Relaxed point defects in Zr3Ta2C5 (R-3m)

Each is one defect in a periodic cell, named by the atoms that it adds and removes. Nearby atoms may have rearranged, and its site needn't be the most stable one. Unless it was free, the lattice is the bulk crystal's, which may come from another functional.

One interstitial C atom (C36Ta14Zr21), relaxed in r2SCAN with the lattice free:
71
Lattice="8.1348 2.7754 0.0172 1.5949 8.4186 -0.0101 -16.1801 -18.6796 13.4287" pbc="T T T"
Zr 4.847 8.41 0.025
C 1.614 0.927 1.389
C 4.882 0.923 1.404
C -0.017 3.748 1.394
C 3.231 3.735 1.401
C 6.488 3.722 1.39
C 1.598 6.539 1.391
C 4.858 6.544 1.397
Ta -1.614 -0.941 2.634
Ta 0.019 1.856 2.631
Ta 4.828 4.682 2.624
Ta 1.619 -0.933 2.672
Ta 3.257 1.86 2.672
Ta 1.603 4.675 2.655
Ta 6.492 7.454 2.667
C -0.013 0.008 3.778
C -1.606 -2.811 3.92
C 1.627 -2.816 3.914
C -3.323 0.008 3.861
C 3.275 0.002 3.927
C 1.61 2.789 3.914
C -1.671 2.869 3.856
Zr -1.822 1.051 5.109
Zr -1.614 -4.661 5.311
Zr -4.884 -4.633 5.343
Zr -3.244 -1.85 5.302
Zr 0.049 -1.841 5.329
Zr 1.614 0.876 5.331
Zr 3.197 3.716 5.339
C -0.373 0.21 6.385
C -1.689 -6.794 6.732
C -4.856 -6.54 6.699
C 0.005 -3.78 6.72
C -3.193 -3.722 6.715
C -4.863 -0.93 6.699
C -1.463 -0.734 6.714
C -6.395 -3.783 6.776
Zr -8.076 -8.422 8.11
Zr -4.845 -8.406 8.112
Zr -6.462 -5.611 8.083
Zr -3.231 -5.619 8.123
Zr -4.83 -2.8 8.075
Zr -1.574 -2.84 8.116
Zr -9.632 -11.253 8.423
C -4.8 -10.295 9.532
C -9.715 -7.469 9.494
C -6.459 -7.498 9.512
C -4.832 -4.691 9.531
C -8.031 -10.268 9.582
C -3.208 -7.494 9.557
C -8.092 -4.711 9.575
Ta -12.939 -14.932 10.757
Ta -8.007 -12.206 10.811
Ta -11.345 -12.144 10.822
Ta -6.463 -9.375 10.772
Ta -9.714 -9.3 10.816
Ta -4.826 -6.574 10.767
Ta -8.091 -6.539 10.756
C -11.322 -14.02 12.035
C -8.054 -14.035 12.049
C -12.948 -11.196 12.028
C -9.706 -11.217 12.049
C -6.432 -11.228 12.046
C -11.337 -8.401 12.024
C -8.08 -8.422 12.039
Zr -14.555 -15.881 13.419
Zr -11.302 -15.886 13.43
Zr -12.954 -13.073 13.424
Zr -9.685 -13.092 13.431
Zr -8.075 -10.291 13.434
Zr -6.457 -7.487 13.406
